Relaxed structures from a DFT study of these cases:
- an N dangling bond (backed by three Ga) with added H near the interface of SiO2 on the polar faces of GaN
- an N dangling bond (backed by three Ga) near the interface of SiO2 on the polar faces of GaN

They can include metastable forms and reference structures, such as a clean host or a free molecule. Learned potentials proposed many of the starting structures, and made any amorphous part.

A periodic cell (Ga79H5N75O73Si33, charge -1), relaxed in r2SCAN:
265
Lattice="11.4786 0 0 -0.4415 11.4701 0 0.483 -0.349 25.1699" pbc="T T T"
N 2.293 8.857 0.444
N 8.453 7.211 0.516
N 4.588 11.116 0.604
N 9.377 4.193 0.71
N 3.216 5.74 0.712
N 0.114 6.489 0.725
N 5.402 8.021 0.692
N 6.245 4.893 0.754
N 10.701 9.57 0.832
N 7.712 10.365 0.846
N 1.869 0.462 0.854
N 10.307 1.199 0.917
N 7.195 1.934 0.898
N 0.999 3.477 0.853
N 4.102 2.725 1.082
Ga 4.065 9.363 1.222
Ga 3.72 0.948 1.304
Ga 8.001 5.435 1.27
Ga 1.883 7.061 1.267
Ga 10.246 7.742 1.256
Ga 7.187 8.557 1.325
Ga 1.023 10.102 1.326
Ga 6.742 0.129 1.386
Ga 8.963 2.441 1.441
Ga 2.795 3.959 1.402
Ga 11.123 4.743 1.368
Ga 4.987 6.2 1.37
Ga 0.564 1.715 1.508
Ga 5.821 3.176 1.495
Ga 9.445 10.899 1.496
N 10.241 7.782 3.249
N 4.085 9.316 3.226
N 3.66 0.859 3.348
N 11.13 4.732 3.329
N 8.053 5.506 3.263
N 4.977 6.261 3.317
N 1.887 7.059 3.254
N 7.181 8.542 3.283
N 1.006 10.071 3.289
N 6.744 0.124 3.351
N 0.575 1.683 3.431
N 8.949 2.441 3.397
N 2.729 4.008 3.384
N 9.408 10.85 3.423
N 5.891 3.203 3.451
Ga 4.072 2.684 3.899
Ga 3.202 5.774 3.944
Ga 0.113 6.528 3.9
Ga 8.498 7.266 3.935
Ga 5.404 8.05 3.918
Ga 2.34 8.823 3.928
Ga 10.732 9.544 3.946
Ga 1.908 0.379 3.965
Ga 10.283 1.176 4.024
Ga 7.182 1.909 4.007
Ga 0.991 3.485 3.998
Ga 9.362 4.246 3.962
Ga 6.307 4.997 3.974
Ga 7.624 10.322 3.968
Ga 4.53 11.083 3.957
N 1.882 0.38 5.929
N 4.069 2.694 5.918
N 0.983 3.462 5.939
N 9.362 4.246 5.921
N 6.298 5.008 5.934
N 3.223 5.77 5.901
N 0.119 6.524 5.882
N 8.498 7.278 5.906
N 5.419 8.052 5.9
N 2.343 8.83 5.898
N 10.739 9.557 5.907
N 7.63 10.322 5.931
N 4.543 11.086 5.934
N 10.277 1.163 5.978
N 7.17 1.911 5.954
Ga 3.648 0.904 6.529
Ga 8.93 2.453 6.536
Ga 5.84 3.213 6.528
Ga 2.752 3.988 6.53
Ga 11.14 4.733 6.528
Ga 1.9 7.038 6.501
Ga 10.263 7.791 6.534
Ga 9.407 10.819 6.544
Ga 6.749 0.128 6.566
Ga 0.587 1.673 6.562
Ga 8.044 5.509 6.589
Ga 4.977 6.273 6.567
Ga 7.18 8.547 6.567
Ga 4.106 9.312 6.57
Ga 1.009 10.082 6.571
N 1.923 7.043 8.436
N 6.761 0.133 8.532
N 3.639 0.899 8.5
N 0.6 1.665 8.528
N 8.917 2.451 8.471
N 5.838 3.224 8.495
N 2.715 4.008 8.488
N 11.134 4.714 8.479
N 4.984 6.271 8.54
N 10.256 7.795 8.496
N 7.192 8.554 8.541
N 9.428 10.807 8.502
N 8.028 5.507 8.562
N 4.122 9.31 8.554
N 1.01 10.087 8.557
Ga 10.262 1.17 9.015
Ga 0.154 6.519 8.998
Ga 7.156 1.946 9.124
Ga 4.045 2.725 9.052
Ga 9.367 4.217 9.128
Ga 2.329 8.791 9.14
Ga 4.539 11.13 9.117
Ga 1.905 0.394 9.214
Ga 0.976 3.459 9.172
Ga 6.258 4.978 9.229
Ga 3.209 5.767 9.169
Ga 8.505 7.281 9.198
Ga 5.455 8.023 9.205
Ga 10.742 9.541 9.204
Ga 7.668 10.337 9.169
N 10.228 1.181 10.897
N 3.983 2.757 10.943
N 0.221 6.52 10.866
N 7.121 1.953 11.081
N 9.352 4.203 11.072
N 3.222 5.763 11.1
N 2.368 8.796 11.095
N 7.736 10.364 11.123
N 4.53 11.149 11.11
N 0.899 3.43 11.206
N 8.505 7.268 11.184
N 5.482 8.048 11.234
N 1.924 0.403 11.286
N 6.212 4.952 11.252
N 10.788 9.485 11.253
Ga 4.123 9.338 11.475
Ga 11.103 4.84 11.598
Ga 6.793 0.157 11.7
Ga 3.741 1.045 11.729
Ga 0.434 1.576 11.688
Ga 8.916 2.413 11.666
Ga 5.715 3.117 11.719
Ga 10.346 7.595 11.664
Ga 9.534 10.904 11.682
Ga 2.716 3.997 11.789
Ga 8.012 5.446 11.767
Ga 1.891 6.996 11.785
Ga 7.266 8.617 11.893
Ga 1.092 10.032 11.918
Ga 4.91 6.263 11.954
O 10.635 6.034 13.058
O 10.949 0.313 13.194
O 4.88 2.05 13.209
H 2.727 3.939 13.315
H 1.682 6.932 13.295
O 6.642 -0.154 13.447
O 8.936 1.994 13.434
O 8.179 5.307 13.561
O 7.395 8.943 13.691
O 1.474 9.776 13.668
O 4.803 6.364 13.786
Si 9.603 5.579 14.239
Si 9.819 0.927 14.255
Si 7.066 10.365 14.409
Si 4.962 2.431 14.809
O 8.489 11.128 14.764
O 6.065 3.642 14.87
O 3.184 8.089 14.901
Si 2.392 9.5 14.947
O 10.133 4.251 14.971
O 3.542 10.658 14.977
Si 3.94 6.675 15.116
O 3.515 2.923 15.338
O 2.817 5.497 15.329
O 9.626 6.833 15.268
O 10.585 1.681 15.466
O 5.435 1.211 15.748
O 0.982 3.51 15.679
O 6.096 10.248 15.72
Si 10.894 3.207 15.934
Si 2.494 4.031 15.934
O 7.378 5.843 16.03
Si 4.736 11.093 15.993
Si 6.785 4.316 16.16
O 1.54 9.55 16.308
Si 8.527 6.949 16.434
O 4.796 6.787 16.531
O 7.91 3.294 16.702
O 8.192 8.526 16.654
O 10.507 9.874 16.859
O 5.629 4.443 17.297
O 10.357 3.352 17.474
O 2.622 4.114 17.52
Si 0.501 9.591 17.517
Si 9.026 9.653 17.49
O 4.23 10.824 17.504
O 8.117 10.979 17.68
Si 5.277 5.936 17.851
O 9.127 6.472 17.859
Si 8.825 3.205 18.047
O 0.523 8.167 18.311
O 0.924 10.798 18.53
O 6.611 6.435 18.677
O 8.581 1.822 18.827
Si 2.754 4.864 18.928
O 4.069 5.821 18.911
Si 4.883 -0.172 19.043
Si 8.018 0.318 18.996
O 9.374 9.194 19.01
O 6.429 0.275 19.146
O 8.361 4.368 19.086
Si 8.146 5.978 19.058
O 1.466 5.804 19.209
O 4.004 1.164 19.315
Si 0.998 7.302 19.605
O 2.919 3.659 19.967
O 4.039 10.042 20.012
Si 1.206 -0.134 20.063
O 2.276 8.053 20.241
O 1.646 1.409 20.28
Si 3.131 2.102 20.326
O 8.158 11.08 20.339
O 8.608 6.632 20.448
Si 9.44 10.102 20.363
O 10.703 11.1 20.471
O 11.237 7.133 20.655
Si 2.881 9.379 20.955
O 1.692 10.471 21.053
Si 9.776 7.363 21.308
O 9.492 8.951 21.478
O 3.933 2.197 21.713
O 5.315 0.049 22.359
O 3.248 8.927 22.472
O 9.655 6.747 22.82
Si 4.826 1.498 22.862
O 5.737 8.962 23.403
O 6.107 2.242 23.511
O 4.94 4.507 23.464
O 11.057 4.6 23.545
O 2.334 5.044 23.547
O 1.126 7.644 23.507
O 9.784 2.238 23.617
O 1.115 1.179 23.718
O 8.357 4.426 23.655
O 6.97 6.576 23.651
O 7.784 -0.256 23.788
O 4.264 6.921 23.808
O 8.341 8.635 23.831
Si 2.293 8.699 23.791
Ga 5.59 10.703 23.79
O 9.908 10.661 23.827
Ga 0.773 5.893 23.939
Si 8.524 7.045 23.946
O 1.645 10.198 23.87
O 3.693 1.036 23.985
Ga 6.584 3.977 23.992
Ga 10.854 0.901 24.117
Si 9.786 3.776 24.056
Si 3.785 5.377 24.087
Si 5.728 7.563 24.09
Si 8.442 10.171 24.245
Si 2.308 0.28 24.268
H 7.646 1.551 25.042
H 1.489 3.064 25
H 11.132 9.343 24.985

A periodic cell (Ga79H5N75O73Si33, charge +1), relaxed in r2SCAN:
265
Lattice="11.4786 0 0 -0.4415 11.4701 0 0.483 -0.349 25.1699" pbc="T T T"
N 2.32 8.855 0.441
N 8.449 7.213 0.491
N 3.89 2.542 0.711
N 9.364 4.197 0.671
N 6.215 4.886 0.68
N 3.202 5.718 0.676
N 0.107 6.511 0.696
N 5.416 8.01 0.674
N 4.585 11.097 0.682
N 7.189 1.896 0.815
N 0.951 3.477 0.82
N 10.709 9.582 0.795
N 7.713 10.372 0.797
N 1.896 0.47 0.926
N 10.319 1.201 0.864
Ga 7.993 5.434 1.245
Ga 5.813 3.135 1.295
Ga 11.094 4.772 1.341
Ga 4.973 6.201 1.347
Ga 1.868 7.062 1.255
Ga 10.24 7.752 1.25
Ga 7.201 8.559 1.311
Ga 4.075 9.315 1.256
Ga 1.022 10.067 1.334
Ga 6.768 0.104 1.411
Ga 8.962 2.442 1.395
Ga 2.706 3.983 1.361
Ga 3.719 0.782 1.515
Ga 0.531 1.728 1.533
Ga 9.446 10.902 1.461
N 8.029 5.485 3.223
N 1.881 7.038 3.231
N 10.227 7.775 3.229
N 4.077 9.3 3.236
N 6.737 0.109 3.345
N 8.92 2.435 3.344
N 5.793 3.158 3.256
N 2.753 3.954 3.296
N 11.126 4.726 3.296
N 4.963 6.247 3.277
N 7.174 8.536 3.259
N 1.004 10.059 3.281
N 3.661 0.865 3.408
N 0.555 1.674 3.431
N 9.401 10.845 3.384
Ga 9.352 4.235 3.941
Ga 6.278 4.959 3.911
Ga 3.196 5.754 3.919
Ga 0.098 6.522 3.897
Ga 8.481 7.251 3.924
Ga 5.406 8.03 3.922
Ga 2.33 8.8 3.942
Ga 10.715 9.536 3.946
Ga 1.868 0.361 3.998
Ga 10.249 1.167 4.021
Ga 7.147 1.91 3.956
Ga 4.061 2.681 3.995
Ga 0.979 3.478 3.984
Ga 7.629 10.307 3.973
Ga 4.547 11.047 4.001
N 1.869 0.369 5.931
N 7.142 1.916 5.896
N 4.059 2.687 5.931
N 0.982 3.457 5.909
N 9.351 4.234 5.887
N 6.28 4.973 5.867
N 3.208 5.745 5.863
N 0.107 6.515 5.862
N 8.483 7.265 5.882
N 5.41 8.032 5.885
N 2.332 8.817 5.892
N 10.726 9.549 5.891
N 7.619 10.313 5.919
N 4.532 11.072 5.94
N 10.258 1.155 5.958
Ga 8.908 2.446 6.523
Ga 11.126 4.724 6.521
Ga 1.889 7.022 6.498
Ga 10.248 7.78 6.533
Ga 6.744 0.127 6.566
Ga 3.633 0.883 6.559
Ga 0.568 1.669 6.566
Ga 5.837 3.206 6.553
Ga 2.731 3.986 6.555
Ga 8.026 5.493 6.568
Ga 4.968 6.248 6.551
Ga 7.17 8.535 6.571
Ga 4.097 9.289 6.583
Ga 0.993 10.064 6.586
Ga 9.396 10.81 6.552
N 8.898 2.442 8.448
N 1.916 7.029 8.421
N 6.751 0.129 8.518
N 3.628 0.89 8.504
N 0.586 1.659 8.515
N 5.827 3.215 8.492
N 2.702 3.997 8.489
N 11.122 4.702 8.46
N 8.011 5.496 8.533
N 4.974 6.255 8.516
N 10.245 7.786 8.483
N 7.18 8.546 8.531
N 4.113 9.299 8.548
N 9.418 10.798 8.495
N 0.999 10.077 8.553
Ga 10.247 1.164 9.016
Ga 0.144 6.508 8.994
Ga 7.147 1.937 9.136
Ga 4.033 2.717 9.069
Ga 9.352 4.21 9.12
Ga 2.319 8.779 9.144
Ga 4.532 11.119 9.129
Ga 1.889 0.386 9.229
Ga 0.957 3.449 9.186
Ga 6.248 4.972 9.239
Ga 3.201 5.759 9.177
Ga 8.493 7.27 9.197
Ga 5.445 8.009 9.21
Ga 10.73 9.529 9.215
Ga 7.657 10.329 9.175
N 10.215 1.176 10.89
N 0.214 6.513 10.856
N 3.973 2.752 10.95
N 7.111 1.947 11.08
N 9.34 4.2 11.057
N 3.215 5.757 11.099
N 2.358 8.787 11.087
N 7.724 10.358 11.122
N 4.522 11.141 11.112
N 0.886 3.421 11.205
N 6.203 4.947 11.249
N 8.493 7.263 11.175
N 5.471 8.039 11.23
N 1.913 0.4 11.278
N 10.779 9.478 11.255
Ga 4.112 9.329 11.488
Ga 11.091 4.835 11.597
Ga 6.786 0.152 11.715
Ga 3.733 1.04 11.74
Ga 0.416 1.564 11.709
Ga 8.907 2.41 11.667
Ga 5.708 3.112 11.733
Ga 10.337 7.583 11.67
Ga 9.523 10.9 11.685
Ga 2.703 3.992 11.799
Ga 8.004 5.442 11.772
Ga 1.88 6.989 11.786
Ga 7.256 8.611 11.903
Ga 1.089 10.028 11.921
Ga 4.9 6.256 11.968
O 10.624 6.044 13.043
O 10.954 0.331 13.184
O 4.887 2.055 13.212
H 2.71 3.943 13.324
H 1.671 6.935 13.296
O 8.934 1.997 13.431
O 6.632 -0.158 13.458
O 8.181 5.306 13.562
O 7.38 8.944 13.699
O 1.529 9.803 13.657
O 4.793 6.35 13.795
Si 9.606 5.584 14.241
Si 9.821 0.937 14.258
Si 7.063 10.367 14.424
Si 4.978 2.446 14.814
O 8.496 11.128 14.752
O 6.081 3.656 14.867
O 3.199 8.095 14.905
O 10.155 4.258 14.958
Si 2.418 9.512 14.956
O 3.561 10.672 15.024
Si 3.948 6.678 15.137
O 3.529 2.933 15.335
O 9.636 6.842 15.262
O 2.829 5.504 15.385
O 10.59 1.692 15.463
O 0.999 3.515 15.696
O 5.461 1.235 15.758
O 6.109 10.27 15.751
Si 10.91 3.217 15.933
Si 2.511 4.025 15.963
O 7.394 5.855 16.036
Si 4.753 11.125 16.027
Si 6.801 4.326 16.16
O 1.546 9.562 16.303
Si 8.541 6.964 16.433
O 4.815 6.803 16.546
O 7.926 3.305 16.706
O 8.211 8.544 16.652
O 10.518 9.912 16.868
O 5.648 4.452 17.299
O 10.375 3.37 17.471
Si 0.511 9.607 17.511
Si 9.038 9.671 17.49
O 2.652 4.054 17.557
O 4.243 10.909 17.555
O 8.124 10.993 17.695
Si 5.297 5.942 17.858
O 9.143 6.495 17.862
Si 8.847 3.223 18.047
O 0.518 8.173 18.293
O 0.954 10.802 18.541
O 6.626 6.442 18.697
O 8.616 1.843 18.84
Si 2.776 4.85 18.939
O 4.089 5.807 18.921
Si 8.053 0.344 19.01
O 9.39 9.208 19.013
Si 4.922 -0.123 19.094
O 8.385 4.383 19.092
Si 8.166 5.991 19.057
O 6.467 0.31 19.208
O 1.481 5.793 19.188
O 4.084 1.215 19.488
Si 1.026 7.3 19.562
O 2.938 3.68 20.036
Si 1.229 -0.145 20.074
O 4.09 10.092 20.078
O 2.33 8.052 20.155
O 1.673 1.393 20.344
Si 3.126 2.132 20.422
Si 9.464 10.118 20.358
O 8.188 11.101 20.357
O 8.646 6.638 20.456
O 10.726 11.116 20.486
O 11.293 7.154 20.659
Si 2.899 9.357 20.917
O 1.692 10.423 21.061
Si 9.822 7.385 21.282
O 9.525 8.967 21.478
O 3.811 2.259 21.907
O 3.271 8.84 22.418
O 9.72 6.79 22.819
O 4.881 0.187 22.861
Si 4.858 1.789 23.024
O 5.697 8.993 23.42
O 6.285 2.368 23.451
O 4.882 4.412 23.484
O 11.12 4.632 23.547
O 2.31 5.153 23.489
O 9.871 2.27 23.571
O 8.44 4.511 23.599
O 6.982 6.568 23.619
O 1.096 7.805 23.564
O 7.732 -0.262 23.729
O 1.256 1.223 23.753
O 4.321 6.892 23.782
O 8.312 8.641 23.801
Si 2.369 8.755 23.772
O 9.89 10.706 23.775
Ga 6.657 4.173 23.886
Ga 0.753 6.01 23.896
Si 8.555 7.052 23.913
O 2.011 10.363 23.864
Ga 5.547 10.707 23.893
Si 9.841 3.808 24.016
Si 3.765 5.387 24.048
Ga 10.929 0.918 24.065
Si 5.752 7.578 24.076
Si 8.427 10.19 24.187
Si 2.436 0.394 24.399
O 3.812 1.763 24.494
H 11.146 9.317 24.945
H 7.691 1.47 24.959
H 1.419 3.065 24.968

A periodic cell (Ga79H5N75O73Si33, charge +1), relaxed in r2SCAN:
265
Lattice="11.4786 0 0 -0.4415 11.4701 0 0.483 -0.349 25.1699" pbc="T T T"
N 2.296 8.856 0.44
N 8.448 7.209 0.507
N 4.585 11.11 0.614
N 9.368 4.191 0.703
N 6.237 4.895 0.747
N 3.214 5.737 0.706
N 0.107 6.491 0.711
N 5.402 8.018 0.686
N 0.99 3.472 0.843
N 10.696 9.569 0.818
N 7.707 10.362 0.835
N 1.857 0.458 0.874
N 10.299 1.195 0.901
N 7.19 1.925 0.891
N 4.082 2.703 1.136
Ga 10.241 7.742 1.248
Ga 4.061 9.345 1.222
Ga 3.699 0.867 1.319
Ga 8.007 5.444 1.266
Ga 1.868 7.07 1.255
Ga 7.191 8.554 1.318
Ga 1.012 10.084 1.32
Ga 6.749 0.115 1.384
Ga 8.966 2.44 1.431
Ga 2.742 4.003 1.398
Ga 11.109 4.752 1.353
Ga 4.984 6.214 1.366
Ga 0.541 1.711 1.506
Ga 5.869 3.184 1.478
Ga 9.441 10.894 1.484
N 1.886 7.052 3.244
N 10.238 7.78 3.241
N 4.08 9.319 3.223
N 6.741 0.123 3.344
N 3.663 0.888 3.344
N 11.133 4.73 3.316
N 8.047 5.503 3.256
N 4.973 6.263 3.31
N 7.179 8.541 3.275
N 1.006 10.07 3.283
N 0.564 1.683 3.426
N 8.939 2.443 3.385
N 5.856 3.2 3.428
N 2.751 3.985 3.368
N 9.405 10.849 3.411
Ga 3.204 5.784 3.936
Ga 0.107 6.529 3.897
Ga 8.496 7.268 3.934
Ga 5.406 8.056 3.92
Ga 2.336 8.82 3.929
Ga 10.726 9.542 3.945
Ga 1.889 0.376 3.961
Ga 10.269 1.17 4.023
Ga 7.183 1.9 3.998
Ga 4.07 2.682 3.988
Ga 0.977 3.479 3.989
Ga 9.361 4.246 3.958
Ga 6.305 5.009 3.97
Ga 7.627 10.316 3.968
Ga 4.538 11.076 3.957
N 1.886 0.383 5.918
N 7.161 1.919 5.938
N 4.068 2.695 5.946
N 0.992 3.465 5.927
N 9.362 4.246 5.912
N 6.293 5.001 5.922
N 3.217 5.761 5.891
N 0.116 6.524 5.875
N 8.494 7.278 5.899
N 5.415 8.049 5.894
N 2.34 8.828 5.894
N 10.736 9.558 5.9
N 7.625 10.324 5.924
N 4.535 11.091 5.922
N 10.275 1.163 5.97
Ga 8.93 2.454 6.535
Ga 11.137 4.735 6.525
Ga 1.893 7.039 6.498
Ga 10.258 7.793 6.535
Ga 9.403 10.818 6.547
Ga 6.746 0.128 6.566
Ga 3.643 0.893 6.554
Ga 0.583 1.671 6.563
Ga 5.848 3.216 6.555
Ga 2.744 3.993 6.554
Ga 8.045 5.511 6.589
Ga 4.975 6.273 6.566
Ga 7.178 8.547 6.571
Ga 4.102 9.31 6.571
Ga 1.004 10.079 6.574
N 1.924 7.04 8.433
N 6.757 0.135 8.523
N 3.637 0.898 8.507
N 0.6 1.665 8.521
N 8.913 2.449 8.462
N 5.837 3.223 8.501
N 2.713 4.005 8.499
N 11.137 4.71 8.474
N 4.979 6.266 8.536
N 10.256 7.794 8.491
N 7.189 8.553 8.536
N 4.121 9.312 8.545
N 9.427 10.805 8.496
N 8.025 5.505 8.553
N 1.009 10.089 8.552
Ga 10.259 1.167 9.016
Ga 0.15 6.518 8.993
Ga 7.158 1.942 9.135
Ga 4.047 2.721 9.065
Ga 9.364 4.215 9.128
Ga 2.331 8.796 9.138
Ga 4.54 11.128 9.131
Ga 1.901 0.393 9.233
Ga 0.969 3.452 9.188
Ga 6.26 4.978 9.242
Ga 3.208 5.768 9.172
Ga 8.504 7.281 9.201
Ga 5.455 8.025 9.21
Ga 10.74 9.54 9.211
Ga 7.667 10.336 9.172
N 10.228 1.181 10.892
N 3.982 2.756 10.95
N 0.223 6.519 10.862
N 7.121 1.952 11.081
N 9.354 4.203 11.066
N 3.223 5.761 11.107
N 2.369 8.798 11.089
N 7.735 10.363 11.12
N 4.531 11.148 11.113
N 0.897 3.426 11.216
N 8.505 7.268 11.177
N 5.48 8.047 11.23
N 1.926 0.406 11.286
N 6.213 4.951 11.251
N 10.787 9.484 11.253
Ga 4.126 9.339 11.494
Ga 11.1 4.838 11.608
Ga 6.797 0.157 11.713
Ga 0.425 1.563 11.72
Ga 8.917 2.413 11.669
Ga 5.719 3.115 11.735
Ga 10.342 7.594 11.676
Ga 9.531 10.905 11.685
Ga 3.747 1.044 11.752
Ga 2.715 3.99 11.785
Ga 8.014 5.446 11.77
Ga 1.89 7.004 11.761
Ga 7.267 8.615 11.898
Ga 1.091 10.036 11.924
Ga 4.921 6.264 11.965
O 10.638 6.05 13.051
O 10.967 0.336 13.183
O 4.885 2.041 13.204
H 2.735 3.942 13.316
H 1.68 6.935 13.282
O 8.934 1.986 13.429
O 6.639 -0.17 13.451
O 8.189 5.306 13.556
O 7.394 8.932 13.691
O 1.487 9.779 13.663
O 4.812 6.354 13.785
Si 9.61 5.581 14.243
Si 9.824 0.93 14.257
Si 7.072 10.355 14.416
O 8.506 11.114 14.737
Si 4.97 2.429 14.811
O 6.071 3.64 14.859
O 10.154 4.246 14.944
O 3.174 8.072 14.866
Si 2.401 9.495 14.948
O 3.559 10.642 14.981
Si 3.941 6.667 15.114
O 3.516 2.919 15.317
O 2.817 5.485 15.307
O 9.636 6.831 15.269
O 10.584 1.682 15.467
O 5.442 1.208 15.744
O 0.99 3.5 15.677
O 6.11 10.249 15.73
Si 10.9 3.208 15.932
Si 2.498 4.022 15.933
O 7.383 5.847 16.02
Si 4.746 11.091 16.001
Si 6.79 4.319 16.153
O 1.552 9.541 16.307
Si 8.531 6.951 16.434
O 4.787 6.788 16.528
O 8.204 8.53 16.647
O 7.915 3.298 16.694
O 10.519 9.878 16.858
O 5.63 4.447 17.284
O 10.359 3.366 17.466
O 2.639 4.109 17.516
Si 0.51 9.588 17.515
Si 9.039 9.653 17.488
O 4.234 10.839 17.513
O 8.13 10.979 17.678
Si 5.279 5.936 17.848
O 9.129 6.475 17.859
Si 8.829 3.21 18.042
O 0.525 8.161 18.306
O 0.939 10.792 18.533
O 6.613 6.437 18.673
O 8.593 1.825 18.822
Si 2.762 4.86 18.925
O 4.075 5.819 18.912
Si 8.035 0.321 18.992
O 9.386 9.192 19.009
Si 4.902 -0.17 19.053
O 8.36 4.368 19.084
Si 8.146 5.978 19.053
O 6.447 0.274 19.157
O 1.469 5.792 19.204
O 4.034 1.166 19.365
Si 1.004 7.293 19.592
O 2.931 3.658 19.972
O 4.064 10.041 20.024
Si 1.219 -0.141 20.064
O 2.288 8.042 20.225
O 1.659 1.4 20.3
Si 3.136 2.106 20.343
O 8.175 11.086 20.34
Si 9.451 10.102 20.358
O 8.611 6.626 20.451
O 10.719 11.092 20.484
O 11.25 7.131 20.658
Si 2.891 9.367 20.934
O 1.706 10.459 21.056
Si 9.784 7.365 21.292
O 9.494 8.95 21.479
O 3.905 2.224 21.764
O 5.222 0.074 22.437
O 3.258 8.902 22.456
O 9.669 6.751 22.819
Si 4.794 1.548 22.917
O 5.73 8.964 23.406
O 4.919 4.483 23.478
O 11.066 4.589 23.55
O 2.317 5.059 23.549
O 1.111 7.678 23.521
O 9.764 2.234 23.62
O 6.077 2.256 23.626
O 8.365 4.44 23.645
O 6.967 6.561 23.65
O 1.115 1.192 23.734
O 7.774 -0.252 23.787
O 4.271 6.915 23.806
O 8.318 8.629 23.827
Si 2.304 8.711 23.769
Ga 5.586 10.699 23.788
O 9.903 10.655 23.821
Ga 0.752 5.919 23.911
Si 8.528 7.041 23.929
O 1.716 10.235 23.863
Si 9.789 3.775 24.046
Ga 6.599 4.029 23.963
Ga 10.845 0.896 24.088
O 3.688 1.153 24.11
Si 3.771 5.384 24.071
Si 5.732 7.561 24.081
Si 8.434 10.166 24.228
Si 2.312 0.308 24.287
H 7.639 1.545 25.033
H 1.478 3.065 24.989
H 11.126 9.334 24.97
